Relaxed structures from a DFT study of these cases:
- an inhibitor layer of butylphosphonic acid (bound by BuPO3H2 + OH* → PC4H10O3* + H2O) on amorphous SiO2 with 4.1 OH per nm²
- a full inhibitor layer of butylphosphonic acid (bound by BuPO3H2 + OH* → PC4H10O3* + H2O) on amorphous SiO2 with 4.1 OH per nm²

They can include metastable forms and reference structures, such as a clean host or a free molecule. Learned potentials proposed many of the starting structures, and made any amorphous part.

A slab (C12H39O66P3Si29), relaxed in r2SCAN+rVV10 with the first 34 atoms held:
149
Lattice="12.0481 0 0 -0.1842 12.0409 0 0 0 32.5" pbc="T T F"
H 6.495 8.504 6
H 1.397 2.37 6.221
H 5.891 4.253 6.189
H 11.44 11.547 6.236
O 0.269 11.591 6.618
O 0.771 2.226 6.933
O 8.161 3.645 7.092
H 10.633 4.226 7.212
Si 6.606 3.958 7.436
Si 6.571 8.685 7.449
Si 0.771 0.764 7.654
O 7.192 10.182 7.744
H 2.94 4.14 7.884
Si 9.444 3.98 8.027
O 5.941 2.668 8.148
O 7.549 7.546 8.092
O 5.076 8.57 8.086
O 2.237 0.405 8.21
O 6.488 5.182 8.481
O 9.145 0.083 8.704
O 11.695 0.874 8.784
O 9.067 5.368 8.81
O 3.884 10.753 8.875
O 9.703 2.679 8.951
Si 7.654 6.183 8.968
Si 7.948 10.878 9.001
Si 3.326 0.06 9.347
Si 10.2 1.178 9.301
Si 4.285 9.267 9.312
O 8.806 9.659 9.647
O 2.968 8.441 9.835
O 6.863 11.426 10.101
O 5.329 9.28 10.562
O 2.308 11.819 10.685
Si 3.014 4.295 9.335
O 3.014 5.893 9.478
O 4.473 1.162 9.658
Si 5.369 2.511 9.672
O 4.386 3.744 9.988
O 1.801 3.606 10.161
O 7.286 6.471 10.51
Si 2.843 7.025 10.584
O 6.531 2.606 10.815
O 10.352 1.104 10.9
Si 9.186 9.47 11.212
O 1.41 6.805 11.308
O 10.676 9.994 11.448
O 11.727 3.288 11.564
O 4.125 7.043 11.598
Si 1.296 3.326 11.681
O 8.993 7.96 11.736
Si 7.099 11.49 11.71
O 9.037 3.168 11.794
Si 10.455 2.364 11.928
Si 4.964 8.413 11.915
O 7.983 0.846 12.044
Si 7.606 2.418 12.025
Si 7.659 7.066 11.951
Si 2.001 0.305 12.129
O 8.148 10.333 12.103
O 1.963 1.932 12.21
O 0.31 11.833 12.327
O 6.378 7.913 12.544
O 1.7 4.585 12.651
Si 11.431 10.595 12.741
O 5.858 11.34 12.739
Si 1.179 6.124 12.772
O 3.993 9.267 12.877
O 7.976 5.902 13.006
O 0.306 9.367 13.241
O 2.736 11.629 13.261
O 10.751 1.795 13.4
O 11.708 6.15 13.356
O 7.098 2.716 13.53
O 1.939 7.187 13.76
O 10.336 11.19 13.798
H 5.246 6.384 13.852
Si 3.365 10.304 13.958
Si 1.147 8.508 14.326
Si 10.321 0.649 14.44
H 7.932 10.225 14.402
Si 5.956 11.29 14.398
O 5.024 5.708 14.506
Si 8.511 5.795 14.529
O 9.151 4.35 14.782
O 9.653 6.929 14.791
O 8.805 0.971 14.859
Si 7.422 1.848 14.899
Si 11.232 6.605 14.858
O 2.274 9.52 14.881
O 7.098 10.258 14.881
O 6.256 0.734 14.987
O 4.546 10.731 14.952
O 0.025 7.925 15.345
O 7.294 6.172 15.541
H 8.897 3.892 15.604
O 11.321 0.63 15.707
O 11.556 5.42 15.893
P 5.788 5.824 15.892
O 0.903 2.463 16.025
H 5.47 8.152 16.061
O 7.484 2.782 16.195
H 1.664 11.784 16.16
H 6.732 3.406 16.409
H 3.145 7.232 16.38
H 3.791 1.246 16.625
H 1.092 3.257 16.631
O 5.637 4.568 16.648
C 5.274 7.308 16.733
P 0.205 1.296 16.796
C 1.406 0.017 17.123
C 3.831 7.318 17.23
P 11.688 5.012 17.426
H 3.759 9.462 17.366
H 0.653 11.19 17.473
H 2.989 2.441 17.625
H 5.967 7.421 17.574
C 3.478 1.465 17.652
O 10.526 4.008 17.673
O 1.007 4.473 17.652
H 1.414 8.717 17.681
H 10.855 3.043 17.864
H 3.645 6.443 17.86
O 11.487 1.715 17.999
H 11.881 7.295 18.003
C 3.547 8.599 18.007
C 2.503 0.39 18.127
H 10.219 6.715 18.104
H 5.369 2.347 18.247
H 2.886 11.52 18.337
C 11.258 6.472 18.357
H 5.265 0.606 18.532
C 2.117 8.668 18.516
C 4.702 1.542 18.555
H 4.244 8.662 18.85
H 2.043 0.693 19.072
H 1.875 7.783 19.11
H 1.952 9.547 19.142
H 4.41 1.729 19.591
C 11.416 6.28 19.865
H 0.407 6.018 20.086
H 10.807 5.431 20.193
H 11.604 8.381 20.276
H 9.97 7.766 20.429
C 11.019 7.53 20.642
C 11.221 7.37 22.142
H 0.218 7.152 22.373
H 10.618 6.548 22.533
H 10.942 8.276 22.681

A slab (C16H48O68P4Si29), relaxed in r2SCAN+rVV10 with the first 34 atoms held:
165
Lattice="12.0481 0 0 -0.1842 12.0409 0 0 0 32.5" pbc="T T F"
H 6.495 8.504 6
H 1.397 2.37 6.221
H 5.891 4.253 6.189
H 11.44 11.547 6.236
O 0.269 11.591 6.618
O 0.771 2.226 6.933
O 8.161 3.645 7.092
H 10.633 4.226 7.212
Si 6.606 3.958 7.436
Si 6.571 8.685 7.449
Si 0.771 0.764 7.654
O 7.192 10.182 7.744
H 2.94 4.14 7.884
Si 9.444 3.98 8.027
O 5.941 2.668 8.148
O 7.549 7.546 8.092
O 5.076 8.57 8.086
O 2.237 0.405 8.21
O 6.488 5.182 8.481
O 9.145 0.083 8.704
O 11.695 0.874 8.784
O 9.067 5.368 8.81
O 3.884 10.753 8.875
O 9.703 2.679 8.951
Si 7.654 6.183 8.968
Si 7.948 10.878 9.001
Si 3.326 0.06 9.347
Si 10.2 1.178 9.301
Si 4.285 9.267 9.312
O 8.806 9.659 9.647
O 2.968 8.441 9.835
O 6.863 11.426 10.101
O 5.329 9.28 10.562
O 2.308 11.819 10.685
Si 3.009 4.296 9.33
O 3.012 5.892 9.466
O 4.47 1.164 9.659
Si 5.36 2.516 9.663
O 4.377 3.745 9.989
O 1.797 3.6 10.154
O 7.323 6.459 10.52
Si 2.86 7.024 10.575
O 6.53 2.629 10.789
O 10.347 1.104 10.902
Si 9.192 9.48 11.215
O 1.414 6.804 11.282
O 10.674 10.029 11.471
O 11.726 3.289 11.557
O 4.144 7.029 11.58
Si 1.294 3.316 11.67
O 9.029 7.969 11.74
Si 7.094 11.491 11.709
O 9.033 3.171 11.779
Si 10.451 2.369 11.922
Si 4.992 8.391 11.924
O 7.949 0.865 12.041
Si 7.596 2.438 11.996
Si 7.69 7.074 11.961
Si 2.008 0.293 12.135
O 8.169 10.361 12.107
O 1.963 1.927 12.213
O 0.319 11.825 12.349
O 6.443 7.977 12.499
O 1.698 4.584 12.64
Si 1.154 6.123 12.731
O 5.854 11.329 12.734
Si 11.426 10.604 12.775
O 3.998 9.242 12.875
O 8.026 5.921 13.023
O 11.675 6.158 13.296
O 0.259 9.35 13.29
O 2.743 11.607 13.256
O 10.764 1.802 13.393
O 7.044 2.771 13.487
O 1.918 7.159 13.745
O 10.37 11.218 13.868
Si 3.366 10.274 13.953
H 4.364 5.594 14.137
O 5.115 6.168 14.331
Si 1.129 8.475 14.338
Si 10.287 0.693 14.448
Si 5.939 11.304 14.393
Si 8.531 5.612 14.524
H 7.948 10.304 14.451
O 9.173 4.148 14.588
O 8.74 0.986 14.768
Si 7.381 1.876 14.818
O 6.209 0.775 14.934
Si 11.288 6.483 14.859
O 2.264 9.491 14.871
O 7.101 10.31 14.908
O 4.541 10.723 14.947
O 9.694 6.679 14.989
O 0.024 7.839 15.354
H 9.558 3.917 15.491
O 7.275 5.856 15.546
O 11.184 0.869 15.785
O 11.894 5.265 15.751
P 5.717 5.904 15.782
O 7.365 2.809 16.143
H 5.806 8.252 16.096
H 3.372 7.495 16.277
O 5.13 4.707 16.414
H 11.35 10.214 16.354
C 5.478 7.407 16.711
H 0.829 11.01 16.747
O 10.191 3.781 16.903
P 11.529 4.419 17.049
C 11.877 10.78 17.129
O 0.667 3.445 17.203
C 4.02 7.56 17.157
H 3.965 9.711 17.224
P 11.198 0.3 17.277
H 5.095 3.176 17.281
H 0.365 2.524 17.591
H 6.153 7.357 17.571
O 9.574 11.922 17.648
O 5.471 2.382 17.731
P 7.038 2.47 17.666
H 8.98 0.521 17.842
H 3.758 6.713 17.799
C 3.746 8.871 17.889
O 7.674 1.213 18.123
O 11.872 1.298 18.149
H 2.673 8.919 18.1
H 0.335 8.972 18.139
H 6.953 4.76 18.16
H 10.805 6.342 18.232
H 0.504 6.116 18.341
H 8.582 4.105 18.355
C 11.591 5.595 18.399
C -0.077 9.95 18.412
C 7.528 3.926 18.573
H 10.964 9.76 18.798
H 5.598 9.129 19.006
H 1.75 10.874 19.068
C 4.526 9.027 19.188
C 0.788 10.577 19.5
H 4.209 9.92 19.728
H 10.474 4.367 19.781
C 11.419 4.921 19.761
H 4.375 8.166 19.847
H 0.162 4.178 19.9
H 0.324 11.501 19.853
C 7.267 3.791 20.074
H 6.238 3.46 20.248
H 1.534 8.718 20.331
H 6.851 5.878 20.368
H 7.917 3.015 20.489
H 8.527 5.445 20.625
H 10.67 6.681 20.746
C 1.016 9.623 20.662
C 7.5 5.109 20.804
C 11.447 5.924 20.908
H 0.352 6.463 20.891
H 0.068 9.313 21.109
H 1.62 10.082 21.446
H 10.29 4.735 22.301
C 7.238 5.006 22.299
C 11.249 5.257 22.261
H -0.016 4.521 22.452
H 6.202 4.72 22.494
H 7.877 4.248 22.758
H 7.426 5.953 22.806
H 11.266 5.985 23.074
